Relaxed structures from a DFT study of these cases:
- a 2-atom Rh cluster on β-Si3N4(10-10) with 4.5 NH2 and 4.5 NH per nm²
- a single Rh adatom on β-Si3N4(10-10) with 4.5 NH2 and 4.5 NH per nm²
- a 3-atom Rh cluster on β-Si3N4(10-10) with 4.5 NH2 and 4.5 NH per nm²
- a 4-atom Rh cluster on β-Si3N4(10-10) with 4.5 NH2 and 4.5 NH per nm²
- a 5-atom Rh cluster on β-Si3N4(10-10) with 4.5 NH2 and 4.5 NH per nm²
- a 6-atom Rh cluster on β-Si3N4(10-10) with 4.5 NH2 and 4.5 NH per nm²

They can include metastable forms and reference structures, such as a clean host or a free molecule. Learned potentials proposed many of the starting structures, and made any amorphous part.

A slab (H30N54Rh5Si36, net moment 1 μB), relaxed in PBEsol with the first 48 atoms held:
125
Lattice="11.5584 0 0 -1.5723 11.451 0 0 0 27.6" pbc="T T F"
H 10.956 0.417 2
H 8.768 2.326 2
H 6.58 4.234 2
H 4.391 6.142 2
H 2.203 8.051 2
H 0.014 9.96 2
H 4.838 0.961 3.159
H 2.649 2.87 3.159
H 0.461 4.778 3.159
H 9.831 6.686 3.159
H 7.642 8.595 3.159
H 5.454 10.504 3.159
Si 10.872 0.317 3.477
Si 8.683 2.225 3.477
Si 6.495 4.134 3.477
Si 4.306 6.042 3.477
Si 2.118 7.951 3.477
Si -0.071 9.859 3.477
N 5.232 0.477 3.956
N 9.247 0.663 3.975
N 3.044 2.386 3.956
N 7.058 2.571 3.975
N 0.855 4.294 3.956
N 4.87 4.48 3.975
N 10.225 6.203 3.956
N 2.681 6.388 3.975
N 8.037 8.111 3.956
N 0.493 8.297 3.975
N 5.848 10.02 3.956
N 9.863 10.205 3.975
N 0.355 1.511 4.179
N 9.725 3.42 4.179
N 7.536 5.328 4.179
N 5.348 7.237 4.179
N 3.159 9.145 4.179
N 0.971 11.054 4.179
Si 1.998 1.186 4.629
Si -0.19 3.095 4.629
Si 9.18 5.004 4.629
Si 6.991 6.912 4.629
Si 4.803 8.82 4.629
Si 2.614 10.729 4.629
Si 6.138 1.516 4.997
Si 3.95 3.425 4.997
Si 1.761 5.333 4.997
Si -0.427 7.242 4.997
Si 8.943 9.15 4.997
Si 6.754 11.059 4.997
N 5.064 2.498 5.949
N 2.878 4.412 5.945
N 0.696 6.332 5.929
N 10.05 8.225 5.948
N 7.264 0.605 5.973
N 7.88 10.155 5.967
N 2.124 1.269 6.366
N -0.048 3.223 6.373
N 9.279 5.112 6.362
N 7.104 7.014 6.355
N 4.889 8.898 6.362
N 2.709 10.787 6.373
Si 3.228 0.334 7.332
Si 1.055 2.267 7.311
Si 10.413 4.194 7.3
Si 8.204 6.089 7.322
Si 6.026 7.989 7.311
Si 3.823 9.863 7.348
Si 0.867 6.524 7.649
Si 7.384 0.719 7.716
Si 5.187 2.624 7.674
Si 3.033 4.595 7.678
Si 10.172 8.361 7.67
Si 7.987 10.289 7.705
N 2.523 6.215 8.032
N 4.656 4.198 8.137
N 0.256 8.074 8.102
N 6.806 2.291 8.206
N 9.617 9.918 8.194
N 9.024 0.409 8.268
N 0.147 1.21 8.337
N 4.118 1.433 8.328
N 9.489 3.168 8.344
N 2.007 3.311 8.329
N -0.243 5.314 8.287
N 9.163 7.12 8.325
N 6.952 9.06 8.3
N 4.748 10.959 8.316
N 7.31 5.069 8.415
N 5.171 6.962 8.384
N 2.944 8.876 8.483
N 0.766 10.781 8.45
Si 10.124 1.649 8.883
Si 7.868 3.492 8.861
Si 5.652 5.4 8.859
H 10.651 5.775 8.927
Si 1.313 9.177 8.897
Si -0.882 11.108 8.864
H 2.56 2.717 8.965
Si 3.585 7.333 9.119
H 4.464 0.99 9.18
H 8.732 7.338 9.223
H 6.632 9.12 9.266
H 4.838 10.675 9.292
Rh 1.312 4.879 9.68
N 10.213 1.79 10.638
N 7.857 3.255 10.583
N 5.409 5.198 10.613
N 1.097 8.921 10.645
N -1.03 10.908 10.586
N 4.438 8.011 10.717
H 5.451 7.948 10.849
H 5.141 4.247 10.88
H 0.263 9.47 10.938
H 9.27 2.05 10.991
Rh 3.485 6.146 10.972
H 9.72 10.426 10.974
H 10.569 0.946 11.095
H 6.973 3.068 11.051
H 8.438 3.898 11.135
H 0.889 0.203 11.199
Rh 0.019 3.401 11.153
H 6.163 5.512 11.233
Rh 1.129 6.827 11.227
H 1.89 9.31 11.171
H 4.043 8.653 11.406
Rh 1.726 4.662 12.156

A slab (H30N54Rh5Si36, net moment 1 μB), relaxed in rev-vdW-DF2 with the first 48 atoms held:
125
Lattice="11.5584 0 0 -1.5723 11.451 0 0 0 27.6" pbc="T T F"
H 10.956 0.417 2
H 8.768 2.326 2
H 6.58 4.234 2
H 4.391 6.142 2
H 2.203 8.051 2
H 0.014 9.96 2
H 4.838 0.961 3.159
H 2.649 2.87 3.159
H 0.461 4.778 3.159
H 9.831 6.686 3.159
H 7.642 8.595 3.159
H 5.454 10.504 3.159
Si 10.872 0.317 3.477
Si 8.683 2.225 3.477
Si 6.495 4.134 3.477
Si 4.306 6.042 3.477
Si 2.118 7.951 3.477
Si -0.071 9.859 3.477
N 5.232 0.477 3.956
N 9.247 0.663 3.975
N 3.044 2.386 3.956
N 7.058 2.571 3.975
N 0.855 4.294 3.956
N 4.87 4.48 3.975
N 10.225 6.203 3.956
N 2.681 6.388 3.975
N 8.037 8.111 3.956
N 0.493 8.297 3.975
N 5.848 10.02 3.956
N 9.863 10.205 3.975
N 0.355 1.511 4.179
N 9.725 3.42 4.179
N 7.536 5.328 4.179
N 5.348 7.237 4.179
N 3.159 9.145 4.179
N 0.971 11.054 4.179
Si 1.998 1.186 4.629
Si -0.19 3.095 4.629
Si 9.18 5.004 4.629
Si 6.991 6.912 4.629
Si 4.803 8.82 4.629
Si 2.614 10.729 4.629
Si 6.138 1.516 4.997
Si 3.95 3.425 4.997
Si 1.761 5.333 4.997
Si -0.427 7.242 4.997
Si 8.943 9.15 4.997
Si 6.754 11.059 4.997
N 2.877 4.41 5.948
N 0.693 6.329 5.932
N 7.261 0.602 5.974
N 5.059 2.495 5.955
N 10.049 8.222 5.952
N 7.877 10.151 5.968
N 2.116 1.269 6.372
N -0.051 3.221 6.378
N 9.284 5.112 6.368
N 7.105 7.016 6.358
N 4.886 8.899 6.365
N 2.702 10.786 6.377
Si 3.223 0.334 7.341
Si 1.053 2.27 7.326
Si 10.416 4.195 7.317
Si 8.207 6.091 7.329
Si 6.027 7.992 7.318
Si 3.821 9.864 7.354
Si 7.385 0.723 7.72
Si 5.188 2.628 7.683
Si 3.037 4.601 7.679
Si 0.871 6.527 7.651
Si 10.179 8.368 7.678
Si 7.991 10.292 7.709
N 2.514 6.205 8.057
N 0.264 8.077 8.115
N 6.813 2.299 8.202
N 4.657 4.205 8.152
N 9.627 9.931 8.187
N 9.029 0.417 8.264
N 4.119 1.436 8.326
N 1.992 3.339 8.34
N -0.225 5.311 8.304
N 9.164 7.128 8.329
N 6.955 9.062 8.309
N 4.754 10.959 8.317
N 0.154 1.227 8.38
N 9.496 3.177 8.382
N 7.315 5.072 8.428
N 5.167 6.961 8.386
N 2.943 8.876 8.49
N 0.768 10.79 8.478
Si 10.119 1.648 8.912
Si 7.868 3.495 8.884
Si 5.661 5.407 8.872
Si 1.316 9.184 8.917
Si -0.882 11.113 8.889
H 2.499 2.778 9.034
H 10.68 5.76 8.961
Si 3.598 7.343 9.134
H 4.36 1.071 9.248
H 8.756 7.327 9.243
H 6.614 9.15 9.266
H 4.787 10.729 9.311
Rh 1.282 4.869 9.82
N 7.802 3.243 10.602
N 5.403 5.237 10.629
N -1.056 10.885 10.605
N 10.175 1.745 10.677
N 4.444 8.077 10.732
N 1.113 8.909 10.671
H 5.148 4.291 10.922
H 5.449 7.985 10.91
H 9.237 1.984 11.038
H 6.914 3.005 11.036
Rh 3.446 6.205 11.022
H 0.284 9.447 10.977
H 9.722 10.354 10.984
H 10.527 0.894 11.119
H 8.344 3.877 11.198
H 6.153 5.574 11.241
H 1.907 9.289 11.2
H 0.87 0.14 11.257
Rh -0.022 3.383 11.288
Rh 1.071 6.801 11.381
H 4.053 8.766 11.376
Rh 1.741 4.62 12.288

A slab (H30N54Rh6Si36, net moment 4 μB), relaxed in r2SCAN+rVV10 with the first 48 atoms held:
126
Lattice="11.5584 0 0 -1.5723 11.451 0 0 0 27.6" pbc="T T F"
H 10.956 0.417 2
H 8.768 2.326 2
H 6.58 4.234 2
H 4.391 6.142 2
H 2.203 8.051 2
H 0.014 9.96 2
H 4.838 0.961 3.159
H 2.649 2.87 3.159
H 0.461 4.778 3.159
H 9.831 6.686 3.159
H 7.642 8.595 3.159
H 5.454 10.504 3.159
Si 10.872 0.317 3.477
Si 8.683 2.225 3.477
Si 6.495 4.134 3.477
Si 4.306 6.042 3.477
Si 2.118 7.951 3.477
Si -0.071 9.859 3.477
N 5.232 0.477 3.956
N 9.247 0.663 3.975
N 3.044 2.386 3.956
N 7.058 2.571 3.975
N 0.855 4.294 3.956
N 4.87 4.48 3.975
N 10.225 6.203 3.956
N 2.681 6.388 3.975
N 8.037 8.111 3.956
N 0.493 8.297 3.975
N 5.848 10.02 3.956
N 9.863 10.205 3.975
N 0.355 1.511 4.179
N 9.725 3.42 4.179
N 7.536 5.328 4.179
N 5.348 7.237 4.179
N 3.159 9.145 4.179
N 0.971 11.054 4.179
Si 1.998 1.186 4.629
Si -0.19 3.095 4.629
Si 9.18 5.004 4.629
Si 6.991 6.912 4.629
Si 4.803 8.82 4.629
Si 2.614 10.729 4.629
Si 6.138 1.516 4.997
Si 3.95 3.425 4.997
Si 1.761 5.333 4.997
Si -0.427 7.242 4.997
Si 8.943 9.15 4.997
Si 6.754 11.059 4.997
N 7.25 0.597 5.937
N 5.064 2.498 5.943
N 2.882 4.417 5.949
N 10.06 8.233 5.949
N 7.866 10.141 5.943
N 0.703 6.337 5.951
N 2.098 1.295 6.354
N -0.107 3.165 6.358
N 9.263 5.066 6.358
N 7.118 7.001 6.358
N 4.923 8.917 6.359
N 2.742 10.843 6.362
Si 3.232 0.386 7.299
Si 1.044 2.287 7.32
Si 10.413 4.179 7.312
Si 8.237 6.087 7.318
Si 6.051 7.996 7.299
Si 3.865 9.924 7.31
Si 7.383 0.736 7.653
Si 5.189 2.635 7.665
Si 2.991 4.539 7.682
Si 0.815 6.453 7.69
Si 10.181 8.347 7.678
Si 7.984 10.265 7.666
N 9.018 0.403 8.124
N 6.84 2.316 8.116
N 4.639 4.208 8.138
N 9.619 9.928 8.14
N 2.469 6.134 8.169
N 0.271 8.05 8.169
N 4.157 1.428 8.284
N 1.956 3.338 8.3
N -0.235 5.253 8.254
N 5.147 6.944 8.336
N 9.137 7.151 8.313
N 6.946 9.059 8.319
N 0.732 10.798 8.328
N 4.795 10.968 8.296
N 0.14 1.246 8.401
N 9.508 3.145 8.405
N 7.33 5.065 8.406
N 2.953 8.879 8.374
Si 10.068 1.583 8.838
Si 7.881 3.494 8.837
Si 5.687 5.38 8.825
Si 3.532 7.314 8.821
Si 1.324 9.249 8.809
Si -0.896 11.116 8.816
H 7.373 8.562 9.093
H 5.139 10.532 9.14
H 3.858 1.524 9.244
H 1.575 3.528 9.247
H 9.426 6.767 9.226
H -0.413 5.259 9.284
N 5.553 5.15 10.536
N -1.088 10.917 10.527
N 9.927 1.274 10.588
N 7.635 3.335 10.59
N 3.671 7.323 10.608
N 1.319 9.357 10.593
H 10.427 0.387 10.743
H 6.715 3.772 10.779
H 8.971 1.113 10.892
H 7.548 2.372 10.901
H 4.642 4.951 10.946
H 4.631 7.115 10.864
H 2.233 9.638 10.939
H -1.322 10.025 10.946
H 0.691 10.116 10.858
H 3.449 8.222 11.016
H 0.824 0.142 11.203
Rh 0.788 4.376 11.245
H 6.141 5.667 11.181
Rh 10.59 5.962 11.324
Rh 0.638 7.615 11.624
Rh 2.351 6.024 11.716
Rh 10.882 2.684 11.833
Rh 9.115 4.231 11.8

A slab (H30N54Rh6Si36, net moment 6 μB), relaxed in r2SCAN+rVV10 with the first 48 atoms held:
126
Lattice="11.5584 0 0 -1.5723 11.451 0 0 0 27.6" pbc="T T F"
H 10.956 0.417 2
H 8.768 2.326 2
H 6.58 4.234 2
H 4.391 6.142 2
H 2.203 8.051 2
H 0.014 9.96 2
H 4.838 0.961 3.159
H 2.649 2.87 3.159
H 0.461 4.778 3.159
H 9.831 6.686 3.159
H 7.642 8.595 3.159
H 5.454 10.504 3.159
Si 10.872 0.317 3.477
Si 8.683 2.225 3.477
Si 6.495 4.134 3.477
Si 4.306 6.042 3.477
Si 2.118 7.951 3.477
Si -0.071 9.859 3.477
N 5.232 0.477 3.956
N 9.247 0.663 3.975
N 3.044 2.386 3.956
N 7.058 2.571 3.975
N 0.855 4.294 3.956
N 4.87 4.48 3.975
N 10.225 6.203 3.956
N 2.681 6.388 3.975
N 8.037 8.111 3.956
N 0.493 8.297 3.975
N 5.848 10.02 3.956
N 9.863 10.205 3.975
N 0.355 1.511 4.179
N 9.725 3.42 4.179
N 7.536 5.328 4.179
N 5.348 7.237 4.179
N 3.159 9.145 4.179
N 0.971 11.054 4.179
Si 1.998 1.186 4.629
Si -0.19 3.095 4.629
Si 9.18 5.004 4.629
Si 6.991 6.912 4.629
Si 4.803 8.82 4.629
Si 2.614 10.729 4.629
Si 6.138 1.516 4.997
Si 3.95 3.425 4.997
Si 1.761 5.333 4.997
Si -0.427 7.242 4.997
Si 8.943 9.15 4.997
Si 6.754 11.059 4.997
N 5.069 2.502 5.949
N 0.704 6.334 5.94
N 10.051 8.228 5.94
N 7.867 10.143 5.946
N 7.256 0.605 5.952
N 2.876 4.416 5.952
N 2.105 1.277 6.361
N -0.09 3.164 6.35
N 9.281 5.083 6.351
N 7.117 7.01 6.351
N 4.919 8.92 6.363
N 2.728 10.827 6.366
Si 3.236 0.375 7.32
Si 1.052 2.283 7.318
Si 10.427 4.184 7.293
Si 8.244 6.099 7.304
Si 6.059 8.005 7.299
Si 3.866 9.929 7.315
Si 7.395 0.751 7.678
Si 5.202 2.643 7.676
Si 2.995 4.548 7.683
Si 0.823 6.462 7.669
Si 10.181 8.357 7.662
Si 7.996 10.272 7.669
N 9.032 0.402 8.149
N 4.639 4.217 8.127
N 0.278 8.06 8.084
N 9.635 9.94 8.139
N 6.852 2.333 8.172
N -0.217 5.257 8.232
N 2.474 6.149 8.183
N 4.165 1.434 8.283
N 1.955 3.35 8.293
N 5.157 6.953 8.343
N 9.142 7.163 8.29
N 6.957 9.064 8.315
N 4.793 10.983 8.288
N 0.157 1.252 8.401
N 9.536 3.159 8.386
N 7.328 5.076 8.369
N 2.963 8.901 8.411
N 0.767 10.803 8.417
Si 10.076 1.588 8.849
Si 7.916 3.532 8.848
Si 5.695 5.378 8.815
Si 3.546 7.33 8.822
Si 1.312 9.209 8.82
Si -0.885 11.124 8.846
H 7.349 8.587 9.119
H -0.193 5.047 9.247
H 4.988 10.659 9.224
H 3.988 1.419 9.277
H 1.745 3.396 9.293
H 9.294 6.872 9.262
N 5.542 5.118 10.512
N 9.826 1.452 10.561
N 7.879 3.488 10.62
N 3.703 7.393 10.625
N 1.09 8.907 10.555
N -1.024 10.846 10.553
H 4.642 7.062 10.843
H 0.284 9.494 10.828
H 9.735 0.513 10.922
H 8.353 2.631 10.932
H 4.665 4.788 10.908
H 3.661 8.36 10.934
H 9.743 10.308 10.88
H 6.92 3.522 10.959
H 0.767 0.14 11.2
H 10.475 1.969 11.15
H 6.148 5.549 11.2
Rh 0.323 6.861 11.214
H 1.847 9.211 11.158
Rh -0.342 4.635 11.321
Rh 8.937 5.145 11.501
Rh 2.474 6.145 11.832
Rh 9.641 7.361 11.892
Rh 1.778 3.919 12.003

A slab (H30N54Rh6Si36, net moment 6 μB), relaxed in r2SCAN+rVV10 with the first 48 atoms held:
126
Lattice="11.5584 0 0 -1.5723 11.451 0 0 0 27.6" pbc="T T F"
H 10.956 0.417 2
H 8.768 2.326 2
H 6.58 4.234 2
H 4.391 6.142 2
H 2.203 8.051 2
H 0.014 9.96 2
H 4.838 0.961 3.159
H 2.649 2.87 3.159
H 0.461 4.778 3.159
H 9.831 6.686 3.159
H 7.642 8.595 3.159
H 5.454 10.504 3.159
Si 10.872 0.317 3.477
Si 8.683 2.225 3.477
Si 6.495 4.134 3.477
Si 4.306 6.042 3.477
Si 2.118 7.951 3.477
Si -0.071 9.859 3.477
N 5.232 0.477 3.956
N 9.247 0.663 3.975
N 3.044 2.386 3.956
N 7.058 2.571 3.975
N 0.855 4.294 3.956
N 4.87 4.48 3.975
N 10.225 6.203 3.956
N 2.681 6.388 3.975
N 8.037 8.111 3.956
N 0.493 8.297 3.975
N 5.848 10.02 3.956
N 9.863 10.205 3.975
N 0.355 1.511 4.179
N 9.725 3.42 4.179
N 7.536 5.328 4.179
N 5.348 7.237 4.179
N 3.159 9.145 4.179
N 0.971 11.054 4.179
Si 1.998 1.186 4.629
Si -0.19 3.095 4.629
Si 9.18 5.004 4.629
Si 6.991 6.912 4.629
Si 4.803 8.82 4.629
Si 2.614 10.729 4.629
Si 6.138 1.516 4.997
Si 3.95 3.425 4.997
Si 1.761 5.333 4.997
Si -0.427 7.242 4.997
Si 8.943 9.15 4.997
Si 6.754 11.059 4.997
N 7.254 0.603 5.948
N 5.063 2.503 5.941
N 2.878 4.407 5.943
N 0.693 6.325 5.939
N 10.061 8.233 5.939
N 7.864 10.143 5.948
N 2.119 1.289 6.363
N -0.082 3.182 6.353
N 9.309 5.116 6.353
N 7.101 7 6.354
N 4.92 8.91 6.365
N 2.725 10.812 6.373
Si 3.249 0.388 7.319
Si 1.061 2.297 7.315
Si 10.441 4.21 7.307
Si 8.255 6.113 7.307
Si 6.065 8.009 7.316
Si 3.878 9.922 7.322
Si 7.393 0.754 7.673
Si 5.21 2.657 7.657
Si 3.014 4.559 7.663
Si 0.838 6.477 7.662
Si 10.203 8.389 7.66
Si 8.004 10.292 7.671
N 6.845 2.34 8.127
N 4.661 4.235 8.126
N 2.496 6.156 8.098
N 0.319 8.094 8.065
N 9.659 9.984 8.096
N 9.032 0.426 8.159
N 4.179 1.448 8.278
N 1.974 3.364 8.29
N -0.187 5.266 8.27
N 9.154 7.198 8.266
N 6.965 9.086 8.306
N 4.787 10.992 8.304
N 0.166 1.272 8.397
N 9.538 3.187 8.382
N 7.359 5.081 8.383
N 5.175 6.981 8.406
N 2.996 8.895 8.438
N 0.781 10.829 8.437
Si 10.088 1.616 8.847
Si 7.907 3.503 8.85
Si 5.726 5.396 8.826
Si 3.531 7.304 8.836
Si 1.346 9.243 8.815
Si -0.872 11.141 8.835
H 7.197 8.745 9.235
H 5.091 10.588 9.179
H 4.247 1.22 9.258
H 1.715 3.435 9.269
H -0.079 5.041 9.262
H 8.996 7.2 9.278
N 7.814 3.175 10.541
N 5.521 5.219 10.545
N 10.07 1.407 10.574
N 3.422 7.041 10.602
N 1.261 9.133 10.586
N -1.122 10.949 10.592
H 11.153 0.097 10.772
H 4.173 6.33 10.783
H 9.129 1.474 10.949
H 6.896 3.09 10.948
H 5.15 4.346 10.892
H 10.606 2.16 11.02
H 2.142 8.936 11.038
H 0.864 9.945 11.035
H 6.3 5.535 11.12
Rh 9.915 5.744 11.097
Rh -0.104 7.516 11.122
H 3.742 7.847 11.139
H -0.408 11.423 11.146
H 8.413 3.71 11.171
Rh 1.688 6.044 11.468
Rh 9.731 9.076 11.457
Rh 0.084 4.414 12.019
Rh 8.351 7.257 12.011

A slab (H30N54Rh6Si36), relaxed in r2SCAN+rVV10 with the first 48 atoms held:
126
Lattice="11.5584 0 0 -1.5723 11.451 0 0 0 27.6" pbc="T T F"
H 10.956 0.417 2
H 8.768 2.326 2
H 6.58 4.234 2
H 4.391 6.142 2
H 2.203 8.051 2
H 0.014 9.96 2
H 4.838 0.961 3.159
H 2.649 2.87 3.159
H 0.461 4.778 3.159
H 9.831 6.686 3.159
H 7.642 8.595 3.159
H 5.454 10.504 3.159
Si 10.872 0.317 3.477
Si 8.683 2.225 3.477
Si 6.495 4.134 3.477
Si 4.306 6.042 3.477
Si 2.118 7.951 3.477
Si -0.071 9.859 3.477
N 5.232 0.477 3.956
N 9.247 0.663 3.975
N 3.044 2.386 3.956
N 7.058 2.571 3.975
N 0.855 4.294 3.956
N 4.87 4.48 3.975
N 10.225 6.203 3.956
N 2.681 6.388 3.975
N 8.037 8.111 3.956
N 0.493 8.297 3.975
N 5.848 10.02 3.956
N 9.863 10.205 3.975
N 0.355 1.511 4.179
N 9.725 3.42 4.179
N 7.536 5.328 4.179
N 5.348 7.237 4.179
N 3.159 9.145 4.179
N 0.971 11.054 4.179
Si 1.998 1.186 4.629
Si -0.19 3.095 4.629
Si 9.18 5.004 4.629
Si 6.991 6.912 4.629
Si 4.803 8.82 4.629
Si 2.614 10.729 4.629
Si 6.138 1.516 4.997
Si 3.95 3.425 4.997
Si 1.761 5.333 4.997
Si -0.427 7.242 4.997
Si 8.943 9.15 4.997
Si 6.754 11.059 4.997
N 7.247 0.591 5.949
N 0.686 6.317 5.942
N 10.062 8.221 5.91
N 7.862 10.141 5.943
N 5.07 2.514 5.957
N 2.889 4.425 5.958
N 2.1 1.263 6.352
N -0.072 3.182 6.356
N 9.304 5.102 6.354
N 7.113 7.034 6.37
N 4.891 8.915 6.367
N 2.687 10.803 6.367
Si 3.175 0.327 7.338
Si 1.038 2.24 7.316
Si 10.412 4.161 7.3
Si 8.224 6.082 7.288
Si 6.024 8.001 7.308
Si 3.81 9.897 7.319
Si 10.239 8.415 7.611
Si 7.36 0.724 7.673
Si 5.173 2.636 7.687
Si 3.01 4.538 7.689
Si 0.816 6.444 7.66
Si 8.051 10.316 7.681
N 9.714 9.992 7.96
N 0.287 8.022 8.113
N 8.997 0.428 8.164
N 6.802 2.282 8.172
N 4.646 4.219 8.222
N 2.436 6.111 8.168
N 4.132 1.417 8.28
N 9.495 3.143 8.349
N 1.95 3.339 8.288
N 7.324 5.04 8.331
N -0.256 5.255 8.301
N 9.206 7.141 8.262
N 6.967 9.07 8.312
N 4.779 10.932 8.297
N 0.158 1.247 8.395
N 5.109 6.981 8.375
N 2.926 8.889 8.431
N 0.737 10.797 8.459
Si 7.87 3.472 8.823
Si 10.116 1.585 8.85
Si 5.728 5.439 8.864
H 9.787 6.544 8.858
Si 3.474 7.306 8.851
Si 1.259 9.233 8.855
H 6.345 9.504 8.992
H 2.082 3.029 9.241
H 0.047 4.836 9.171
Si -0.957 11.12 9.162
H 4.452 11.058 9.245
H 3.971 1.378 9.277
Rh 8.421 8.343 9.843
Rh 8.366 10.926 10.37
N 7.715 3.303 10.53
N 10.075 1.565 10.617
N 5.734 5.473 10.63
N 3.366 7.041 10.56
N 1.018 9.029 10.606
N 1.381 0.247 10.809
H 2.391 0.288 10.889
H 4.84 5.867 10.939
H 2.549 6.594 10.945
H 1.01 8.062 10.901
H 10.931 1.903 11.04
H 9.284 2.039 11.044
H 7.067 2.657 10.95
H 5.867 4.558 11.046
Rh -0.997 9.751 11.051
H 8.008 4.053 11.152
H 3.76 7.712 11.206
H 1.698 9.508 11.191
Rh 7.357 6.78 11.355
H 0.951 0.814 11.526
Rh 9.713 7.438 11.718
Rh 8.062 9.091 12.167

A slab (H30N54Rh6Si36, net moment 8 μB), relaxed in r2SCAN+rVV10 with the first 48 atoms held:
126
Lattice="11.5584 0 0 -1.5723 11.451 0 0 0 27.6" pbc="T T F"
H 10.956 0.417 2
H 8.768 2.326 2
H 6.58 4.234 2
H 4.391 6.142 2
H 2.203 8.051 2
H 0.014 9.96 2
H 4.838 0.961 3.159
H 2.649 2.87 3.159
H 0.461 4.778 3.159
H 9.831 6.686 3.159
H 7.642 8.595 3.159
H 5.454 10.504 3.159
Si 10.872 0.317 3.477
Si 8.683 2.225 3.477
Si 6.495 4.134 3.477
Si 4.306 6.042 3.477
Si 2.118 7.951 3.477
Si -0.071 9.859 3.477
N 5.232 0.477 3.956
N 9.247 0.663 3.975
N 3.044 2.386 3.956
N 7.058 2.571 3.975
N 0.855 4.294 3.956
N 4.87 4.48 3.975
N 10.225 6.203 3.956
N 2.681 6.388 3.975
N 8.037 8.111 3.956
N 0.493 8.297 3.975
N 5.848 10.02 3.956
N 9.863 10.205 3.975
N 0.355 1.511 4.179
N 9.725 3.42 4.179
N 7.536 5.328 4.179
N 5.348 7.237 4.179
N 3.159 9.145 4.179
N 0.971 11.054 4.179
Si 1.998 1.186 4.629
Si -0.19 3.095 4.629
Si 9.18 5.004 4.629
Si 6.991 6.912 4.629
Si 4.803 8.82 4.629
Si 2.614 10.729 4.629
Si 6.138 1.516 4.997
Si 3.95 3.425 4.997
Si 1.761 5.333 4.997
Si -0.427 7.242 4.997
Si 8.943 9.15 4.997
Si 6.754 11.059 4.997
N 5.059 2.5 5.945
N 2.878 4.42 5.931
N 0.695 6.322 5.931
N 10.054 8.223 5.947
N 7.256 0.6 5.954
N 7.873 10.141 5.955
N 2.108 1.274 6.36
N -0.063 3.214 6.368
N 9.278 5.099 6.359
N 7.091 7.002 6.356
N 4.901 8.904 6.359
N 2.721 10.818 6.356
Si 3.229 0.351 7.315
Si 1.03 2.254 7.306
Si 10.394 4.168 7.306
Si 8.208 6.085 7.315
Si 6.033 7.995 7.313
Si 3.844 9.906 7.313
Si 3.028 4.575 7.643
Si 0.839 6.483 7.644
Si 7.389 0.741 7.687
Si 5.193 2.64 7.669
Si 10.185 8.364 7.671
Si 8.006 10.283 7.687
N 4.641 4.225 8.108
N 2.482 6.157 8.085
N 0.273 8.032 8.112
N 9.026 0.408 8.176
N 6.818 2.317 8.165
N 9.645 9.93 8.169
N 4.115 1.455 8.292
N 1.979 3.338 8.297
N -0.224 5.258 8.297
N 9.17 7.125 8.29
N 6.963 9.059 8.282
N 4.755 10.985 8.284
N 0.136 1.226 8.359
N 9.49 3.15 8.361
N 7.315 5.075 8.4
N 5.145 6.97 8.402
N 2.941 8.891 8.399
N 0.768 10.784 8.397
Si 3.512 7.324 8.848
Si 10.088 1.611 8.882
H 2.535 2.772 8.945
Si 7.875 3.496 8.882
Si 5.681 5.379 8.865
Si 1.291 9.208 8.864
Si -0.873 11.127 8.882
H 10.708 5.709 8.97
H 4.258 1.176 9.254
H 8.936 7.165 9.274
H 6.874 8.96 9.283
H 4.782 10.788 9.274
Rh 0.853 4.264 9.919
N 5.497 5.073 10.535
N 1.023 8.983 10.536
N 9.991 1.495 10.628
N 7.867 3.265 10.581
N 3.442 7.239 10.616
N -1.091 11.086 10.582
H 10.314 0.574 10.932
H 9.035 1.686 10.933
H 4.591 4.773 10.905
H 0.834 8.048 10.907
H 6.975 3.44 11.026
H 4.359 7.04 11.001
H 3.096 8.114 10.998
H -0.793 10.228 11.027
H 0.865 0.442 11.079
H 8.613 3.754 11.08
H 6.082 5.487 11.245
H 1.357 9.618 11.246
Rh 2.142 5.742 11.64
Rh -0.316 2.932 11.706
Rh 2.244 3.174 11.667
Rh -0.418 5.503 11.663
Rh 0.952 4.385 13.396
